Relaxed structures: amorphous Zn69In24W7 oxide

A learned potential made each cell by melting and quenching, and DFT then relaxed it at 0 K.

A cell of the glass, with its volume free (In10O54W3Zn30), relaxed in r2SCAN+rVV10:
97
Lattice="10.604 0 0 0 10.604 0 0 0 10.604" pbc="T T T"
Zn 2.688 2.526 0.272
O 4.506 3.083 0.316
O 7.399 6.309 0.352
W 8.486 7.855 0.537
Zn 2.037 8.73 0.484
Zn 0.396 5.438 0.578
O 9.167 9.599 0.699
O 6.648 0.504 0.755
O 3.831 0.387 0.95
O 9.978 7.059 1.152
O 7.438 3.676 1.258
In 3.381 6.151 1.318
In 5.131 9.383 1.32
Zn 8.967 2.536 1.727
O 7.073 8.463 1.688
Zn 5.553 3.622 1.826
O 1.284 9.942 1.812
O 3.439 8.175 1.882
O 10.289 3.966 2.095
O 2.047 2.741 2.243
Zn 7.741 5.365 2.181
Zn 2.54 0.754 2.255
O 4.954 5.38 2.402
Zn 10.065 10.053 2.408
O 1.606 5.678 2.525
Zn 6.638 0.913 2.627
O 8.734 0.92 2.835
Zn 10.597 6.858 3.228
O 5.586 2.375 3.338
W 1.117 3.94 3.339
O 8.554 6.921 3.274
Zn 2.131 8.819 3.359
O 5.594 9.95 3.454
In 7.117 8.482 3.787
O 0.147 8.695 3.847
O 7.455 4.561 3.963
O 2.773 0.726 4.173
Zn 5.566 5.484 4.162
Zn 3.917 2.394 4.356
O 0.36 2.772 4.523
O 2.752 3.984 4.517
O 0.085 5.309 4.568
Zn 8.5 0.759 4.717
Zn 6.628 3.068 4.89
O 6.322 7.041 5.041
O 3.034 8.495 5.007
In 8.482 5.975 5.129
Zn 1.202 1.114 5.213
In 4.335 10.142 5.215
O 7.903 9.597 5.322
O 10.154 0.358 5.738
Zn 10.107 9.002 5.682
O 5.451 4.434 5.84
O 4.754 1.503 5.961
O 7.652 1.942 6.051
Zn 3.528 4.656 6.174
Zn 0.06 4.308 6.299
Zn 2.029 7.553 6.413
Zn 5.103 7.231 6.566
O 9.071 7.585 6.55
O 8.701 4.856 6.856
O 5.293 9.187 6.909
O 2.173 0.726 6.955
O 3.458 6.436 7.052
O 1.003 8.969 7.229
Zn 6.761 4.835 7.268
In 7.428 8.789 7.319
In 9.192 1.303 7.369
Zn 6.257 1.5 7.436
O 0.028 2.764 7.432
O 0.871 5.898 7.424
Zn 3.545 1.991 7.523
O 6.584 6.755 7.875
O 3.351 3.82 7.955
In 9.548 6.317 8.193
O 7.649 0.133 8.252
W 1.414 10.423 8.371
O 4.797 1.001 8.648
O 6.609 3.428 8.608
Zn 4.599 9.676 8.696
O 10.282 0.008 8.773
In 2.459 5.662 8.851
Zn 4.879 4 9.266
O 8.654 7.969 9.313
O 2.614 9.426 9.318
O 1.744 1.392 9.535
In 0.225 2.991 9.457
O 9.632 4.865 9.719
Zn 5.886 6.824 9.704
Zn 7.938 3.817 9.989
O 4.31 5.746 9.998
O 5.491 8.667 10.002
Zn 8.225 0.348 10.2
O 9.141 2.113 10.318
O 1.696 4.172 10.311
Zn 5.197 1.338 10.486
O 1.799 6.856 10.514

A cell of the glass, with its volume free (In10O53W3Zn29), relaxed in r2SCAN+rVV10:
95
Lattice="10.5646 0 0 0 10.5646 0 0 0 10.5646" pbc="T T T"
O 1.743 5.751 0.086
O 1.894 1.445 0.236
O 6.771 5.278 0.345
O 9.408 7.341 0.298
O 4.412 3.578 0.483
Zn 3.544 5.447 0.725
O 9.567 4.369 0.799
Zn 2.204 10.207 0.788
In 6.565 3.183 0.888
O 6.464 8.431 1.009
Zn 8.659 0.613 1.075
In 0.53 2.916 1.069
Zn 0.228 6.163 1.122
O 6.903 1.199 1.528
O 3.732 9.328 1.501
In 5.539 10.244 1.639
Zn 8.306 8.073 1.697
Zn 5.98 6.613 1.78
Zn 3.722 3.07 2.236
O 10.073 1.484 2.265
O 4.112 6.481 2.29
Zn 8.72 5.165 2.401
O 8.931 9.724 2.416
O 1.884 3.548 2.524
O 1.127 9.518 2.509
O 7.543 3.652 2.777
Zn 3.002 8.246 2.772
O 4.122 1.26 2.865
O 10.359 6.105 2.95
O 7.59 6.716 2.909
Zn 8.841 2.489 3.491
W 10.401 10.312 3.484
O 4.719 3.993 3.625
O 5.785 10.155 3.857
In 3.737 5.671 4.191
Zn 6.446 3.917 4.384
O 2.476 7.445 4.375
O 0.979 0.91 4.464
O 8.801 0.854 4.486
In 1.455 3.048 4.489
Zn 0.86 6.296 4.474
W 4.641 1.016 4.578
Zn 8.289 6.942 4.695
O 9.997 9.177 4.815
O 6.074 1.989 5.041
O 9.999 3.309 4.975
In 7.431 10.016 5.112
O 3.233 2.029 5.348
O 2.137 4.823 5.338
O 7.366 5.211 5.454
O 3.912 10.122 5.587
O 9.958 6.476 5.74
O 7.192 8.099 5.841
O 4.449 6.421 6.054
Zn 9.326 1.675 6.243
In 3.234 8.079 6.343
In 2.081 0.477 6.377
In 9.165 4.668 6.39
Zn 6.258 6.201 6.738
O 1.455 9.043 6.685
Zn 10.102 9.732 6.868
O 8.223 10.55 7.017
Zn 3.488 4.872 7.075
Zn 0.36 7.279 7.239
O 0.291 0.985 7.285
O 8.359 2.979 7.276
O 5.576 1.148 7.478
O 5.437 4.466 7.647
Zn 6.468 2.882 7.683
Zn 7.683 8.527 7.721
O 2.036 6.501 7.818
O 9.581 8.327 8.118
O 4.158 8.857 8.166
O 3.018 0.759 8.268
O 2.775 3.699 8.4
O 9.634 5.244 8.434
O 6.916 6.843 8.536
W 4.709 0.028 8.578
Zn 7.858 0.623 8.879
In 1.116 4.789 8.895
O 6.468 9.701 8.958
Zn 0.632 1.049 9.215
Zn 8.954 3.446 9.287
Zn 5.564 5.284 9.347
O 0.221 2.948 9.503
Zn 2.617 7.549 9.486
O 7.306 2.465 9.589
Zn 8.366 6.156 9.735
Zn 3.267 2.434 9.757
Zn 5.77 7.996 9.791
O 4.321 6.682 9.929
Zn 10.196 8.856 9.895
O 9.473 0.183 9.957
O 1.523 8.995 10.016
O 4.688 0.665 10.264

A cell of the glass, with its volume free (In10O53W3Zn29), relaxed in r2SCAN+rVV10:
95
Lattice="10.7444 0 0 0 10.7444 0 0 0 10.7444" pbc="T T T"
In 2.493 1.191 0.088
O 4.223 0.172 0.205
Zn 8.25 2.811 0.286
O 3.404 3.225 0.29
In 10.046 5.759 0.278
O 6.112 7.508 0.464
Zn 5.17 3.76 0.599
Zn 7.944 8.453 0.591
O 0.767 2.419 0.653
O 6.863 10.215 0.665
Zn 8.587 0.25 1.129
Zn 2.072 7.137 1.173
Zn 1.922 3.944 1.26
O 9.176 4.125 1.307
O 9.552 9.422 1.527
O 0.986 5.554 1.618
O 8.747 6.891 1.639
Zn 0.669 10.147 1.591
Zn 5.22 10.232 1.666
O 8.433 1.78 2.25
O 6.029 4.248 2.196
Zn 7.83 5.356 2.429
O 1.357 8.483 2.426
In 10.472 2.539 2.587
O 3.296 6.454 2.84
O 0.742 0.732 2.926
O 5.06 1.107 2.998
In 10.01 8.009 2.991
O 4.903 8.948 3.079
O 1.734 3.507 3.221
Zn 4.861 5.456 3.226
In 6.873 2.588 3.262
O 6.473 6.717 3.505
Zn 2.883 8.313 3.631
In 1.633 5.53 3.836
O 7.821 4.324 4.154
O 10.409 6.28 4.171
O 7.654 9.102 4.212
W 6.071 8.256 4.292
O 3.105 10.243 4.443
Zn 0.974 10.554 4.564
W 4.528 0.663 4.702
O 10.248 2.866 4.717
O 10.433 9.119 4.805
Zn 1.656 2.64 4.968
Zn 9.525 4.646 4.976
O 4.899 4.836 5.035
O 6.199 2.015 5.131
O 2.075 7.326 5.221
O 3.6 1.856 5.635
Zn 6.531 4.157 5.625
O 5.645 10.257 5.562
Zn 8.762 9.679 5.749
O 5.131 7.788 5.753
O 1.862 4.451 5.867
O 1.11 1.035 6.059
In 10.608 7.353 6.1
Zn 10.082 1.823 6.39
In 3.71 5.021 6.63
O 9.927 5.427 6.716
O 8.668 7.999 6.691
O 8.731 0.504 6.823
Zn 7.085 1.597 6.794
In 3.008 8.26 6.78
O 7.258 3.579 7.302
Zn 2.54 0.863 7.355
Zn 0.668 4.344 7.42
O 3.598 10.02 7.548
Zn 5.5 9.709 7.592
O 1.031 8.12 7.757
O 4.227 3.508 7.914
O 10.11 2.961 7.989
O 3.606 6.628 7.997
Zn 8.82 4.472 8.088
O 6.449 0.468 8.306
Zn 8.18 7.406 8.395
O 5.974 8.008 8.538
Zn 5.938 3.561 8.703
Zn 8.341 0.052 8.771
O 1.95 1.818 8.884
Zn 1.874 6.641 9.055
Zn 2.801 3.594 9.168
O 1.323 4.82 9.178
O 8.623 5.832 9.422
In 0.09 9.017 9.442
O 8.758 8.995 9.478
Zn 0.029 2.06 9.585
O 5.405 5.265 9.823
W 5.102 7.037 9.841
Zn 5.889 0.745 10.145
O 9.062 1.224 10.152
O 6.444 2.646 10.35
O 0.618 7.314 10.433
O 3.455 7.406 10.498
O 1.084 10.413 10.489

A cell of the glass, with its volume free (In10O53W3Zn29), relaxed in r2SCAN+rVV10:
95
Lattice="10.5645 0 0 0 10.5645 0 0 0 10.5645" pbc="T T T"
O 5.735 10.525 0.018
Zn 0.811 5.695 0.253
O 2.406 6.859 0.303
O 2.929 9.894 0.309
Zn 1.417 8.544 0.398
O 7.342 2.758 0.457
O 8.207 5.722 0.472
O 4.676 5.188 0.57
W 8.422 7.553 0.688
In 7.559 0.657 0.801
Zn 8.975 3.763 0.8
O 10.32 7.307 0.955
Zn 1.013 2.766 1.082
O 6.621 7.695 1.063
In 4.693 8.688 1.098
O 8.645 9.392 1.242
In 3.805 1.042 1.269
O 9.82 1.729 1.353
In 5.806 3.692 1.44
O 10.521 4.501 1.645
Zn 3.275 5.944 1.787
O 1.958 1.512 2.22
O 1.604 8.505 2.621
O 4.667 10.155 2.627
O 4.805 2.403 2.746
Zn 1.159 10.374 2.726
O 7.599 0.844 2.93
O 6.489 4.995 2.914
O 4.212 7.372 2.859
O 8.613 7.395 2.931
In 0.176 7.14 3.054
O 2.708 4.722 3.165
Zn 9.397 1.664 3.302
Zn 0.856 4.295 3.378
In 8.323 9.428 3.404
Zn 5.766 0.883 3.652
Zn 3.394 8.974 3.717
Zn 5.183 6.062 3.905
O 10.144 10.313 3.893
Zn 3.995 3.571 4.106
In 8.071 5.571 4.105
O 10.191 5.588 4.234
Zn 1.77 1.845 4.251
O 0.064 2.738 4.295
O 2.339 10.491 4.493
O 6.661 7.058 4.96
O 7.322 9.599 5.153
O 8.037 3.85 5.312
O 5.054 4.657 5.436
O 4.577 9.192 5.421
O 5.63 1.32 5.5
O 3.012 2.623 5.533
Zn 0.442 10.072 5.657
Zn 6.349 3.147 5.898
Zn 9.874 4.036 5.859
O 1.627 5.944 6.073
W 6.067 8.409 6.054
In 3.619 0.606 6.168
Zn 7.343 0.649 6.496
Zn 2.491 4.169 6.639
O 10.333 8.411 6.618
O 9.333 0.499 6.806
O 9.476 5.922 6.788
O 1.673 0.191 7.012
O 0.684 3.416 7.051
W 0.641 6.878 7.226
O 5.228 7.284 7.176
Zn 5.272 5.324 7.259
Zn 0.337 1.538 7.439
O 6.856 9.349 7.548
O 6.633 2.156 7.735
O 2.002 7.807 7.997
O 3.522 4.987 8.137
O 4.138 0.207 8.173
In 9.21 9.531 8.288
In 8.62 5.58 8.629
O 6.607 5.261 8.653
O 0.266 6.053 8.886
Zn 5.402 9.426 8.899
Zn 5.305 1.537 9.016
Zn 8.028 2.43 8.967
Zn 0.695 3.585 8.974
Zn 2.196 10.465 8.957
Zn 3.26 6.811 9.057
O 9.334 3.739 9.336
O 1.066 1.622 9.352
O 8.475 7.831 9.417
O 8.544 0.59 9.506
O 0.378 9.522 9.606
O 4.782 7.821 9.742
Zn 3.627 4.061 9.831
Zn 5.944 6.28 10.146
Zn 10.362 0.615 10.439
O 1.828 4.036 10.443
O 4.491 2.473 10.464

A cell of the glass, with its volume free (In12O58W3Zn31), relaxed in r2SCAN+rVV10:
104
Lattice="10.95 0 0 0 10.95 0 0 0 10.95" pbc="T T T"
Zn 2.863 9.555 0.096
O 8.832 9.637 0.128
O 9.139 4.124 0.229
Zn 8.325 7.851 0.339
Zn 7.232 10.652 0.305
Zn 6.107 5.781 0.435
Zn 2.919 3.995 0.512
O 10.165 6.875 0.521
O 8.116 1.513 0.737
In 4.66 1.234 0.901
O 1.117 4.317 0.991
Zn 1.44 1.034 1.136
O 6.76 4.019 1.241
O 2.882 7.343 1.176
O 2.949 2.241 1.493
O 5.736 10.541 1.488
In 0.603 8.164 1.623
Zn 9.016 5.608 1.715
O 7.426 6.7 1.678
O 2.06 10.207 1.803
Zn 9.135 1.147 2.366
Zn 0.268 3.396 2.427
O 3.731 4.907 2.39
O 0.082 1.439 2.499
W 3.327 6.598 2.8
O 10.514 9.349 2.915
O 5.279 2.062 2.959
Zn 6.633 3.421 3.116
O 10.089 4.952 3.095
O 1.497 7.007 3.245
O 4.837 7.458 3.157
Zn 6.143 0.19 3.276
O 8.431 2.643 3.474
In 3.333 2.817 3.509
Zn 6.746 6.917 3.511
O 8.075 0.021 3.608
In 1.021 10.708 3.7
Zn 8.992 9.319 4.048
O 1.445 3.69 4.081
O 7.027 5.071 4.17
Zn 0.657 5.502 4.203
Zn 8.902 4.267 4.44
O 2.537 1.166 4.675
O 3.236 6.038 4.737
O 7.442 8.248 4.728
O 5.308 0.037 5.032
O 2.027 9.362 5.005
In 8.658 1.412 5.21
O 10.682 0.649 5.292
O 4.242 3.629 5.272
Zn 3.524 10.414 5.468
Zn 5.215 1.905 5.745
In 0.999 2.344 5.695
Zn 0.789 8.073 5.694
O 10.845 6.32 5.791
O 9.943 9.005 5.808
O 7.034 2.699 5.937
O 9.963 3.301 5.938
Zn 6.576 4.564 6.004
Zn 6.492 9.72 5.964
W 3.508 5.164 6.296
In 8.659 7.517 6.373
O 7.729 0.229 6.696
O 2.038 4.218 6.819
O 8.028 5.55 6.851
Zn 0.008 10.414 6.907
In 10.09 4.972 7.203
O 5.091 4.911 7.293
O 3.213 6.658 7.274
O 4.445 9.745 7.323
O 7.178 8.545 7.489
O 1.102 1.424 7.618
O 1.097 8.809 7.619
Zn 7.101 1.82 7.719
O 5.111 1.941 7.766
Zn 2.971 8.588 7.782
Zn 8.123 10.156 8.336
O 9.56 6.791 8.405
O 9.917 10.704 8.565
Zn 4.796 0.273 8.663
In 10.326 1.88 8.809
Zn 1.716 4.337 8.767
Zn 7.727 6.004 8.783
O 10.752 3.962 8.88
In 5.697 8.531 8.971
O 8.312 2.259 9.132
In 4.947 3.652 9.096
Zn 2.21 1.343 9.237
In 0.242 7.726 9.181
O 6.478 10.434 9.434
O 6.934 4.398 9.525
O 2.948 3.146 9.555
O 1.467 6.081 9.571
O 3.752 8.348 9.678
O 6.834 7.161 10.061
O 3.539 0.285 10.189
Zn 3.201 6.602 10.261
O 0.532 1.132 10.407
O 5.85 2.267 10.481
Zn 10.465 10.399 10.478
O 4.407 5.155 10.625
O 0.917 9.006 10.64
Zn 10.893 5.09 10.694
W 7.652 3.095 10.834

A cell of the glass, with its volume free (In10O54W3Zn30), relaxed in r2SCAN+rVV10:
97
Lattice="10.7933 0 0 0 10.7933 0 0 0 10.7933" pbc="T T T"
Zn 0.639 0.005 0.042
O 2.295 1.101 0.149
Zn 4.3 7.832 0.293
O 7.356 2.088 0.395
O 10.043 1.282 0.656
O 5.221 0.3 0.828
O 9.035 4.624 0.848
Zn 8.265 0.55 1.003
O 0.103 7.198 1.142
O 7.974 9.506 1.199
W 7.274 4.956 1.259
O 1.421 3.358 1.429
Zn 10.221 3.099 1.492
W 3.509 4.564 1.559
Zn 5.898 1.998 1.694
O 5.026 5.503 1.658
O 7.311 6.622 1.904
In 9.68 8.751 2.028
O 4.062 2.887 2.074
O 4.125 8.27 2.12
O 0.682 10.03 2.064
In 2.351 1.53 2.215
O 6.815 3.753 2.514
In 5.133 10.094 2.616
O 2.551 5.524 2.69
Zn 2.287 9.011 2.765
In 0.667 6.342 2.96
Zn 5.606 7.134 2.96
Zn 10.501 0.632 3.207
O 9.502 2.362 3.163
O 3.207 10.701 3.227
O 6.148 1.016 3.436
O 9.697 7.424 3.655
O 6.41 8.911 3.767
O 1.253 1.623 4.016
Zn 7.889 3.003 4.034
O 9.422 10.056 3.991
O 10.711 4.916 4.18
O 1.671 7.811 4.194
Zn 0.065 3.056 4.506
In 7.519 10.6 4.618
Zn 9.032 5.942 4.732
O 4.989 6.533 4.672
Zn 2.417 0.39 5.055
O 7.789 4.625 5.125
Zn 5.438 1.857 5.187
In 10.615 8.605 5.257
Zn 3.143 6.919 5.371
O 7.564 1.779 5.522
Zn 5.771 8.253 5.515
O 4.862 3.546 5.798
O 4.002 0.807 5.943
In 6.026 5.257 6.03
O 1.212 10.024 6.093
Zn 0.451 5.236 6.244
O 2.287 5.496 6.301
O 10.01 6.749 6.321
O 10.404 3.333 6.409
O 6.52 9.994 6.373
O 4.052 8.283 6.609
Zn 8.428 2.994 6.848
O 6.767 7.178 6.943
O 9.344 9.32 6.941
Zn 3.48 4.242 7.072
Zn 2.612 9.312 7.3
Zn 8.627 7.539 7.466
Zn 8.008 10.629 7.492
Zn 0.629 2.346 7.627
Zn 3.897 1.44 7.689
Zn 0.065 10.07 7.832
O 5.069 5.101 7.976
O 2.475 2.825 8.108
O 7.81 4.34 8.134
In 5.423 9.13 8.067
O 8.234 1.558 8.285
O 1.2 8.507 8.459
O 3.75 10.324 8.59
O 0.398 0.815 8.815
Zn 6.041 3.624 8.805
Zn 6.351 6.314 8.811
O 5.092 2.001 9.127
O 7.046 10.01 9.141
In 9.288 5.07 9.401
O 0.325 6.112 9.405
O 8.287 6.974 9.374
O 10.604 3.426 9.456
Zn 6.711 1.07 9.642
Zn 9.555 1.763 9.602
O 5.615 7.843 9.817
In 1.776 3.05 10.096
W 0.785 7.71 10.081
Zn 3.987 0.461 10.231
Zn 7.526 8.544 10.359
O 10.431 9.151 10.387
O 6.497 4.837 10.454
O 3.13 4.657 10.61
O 2.442 7.747 10.724
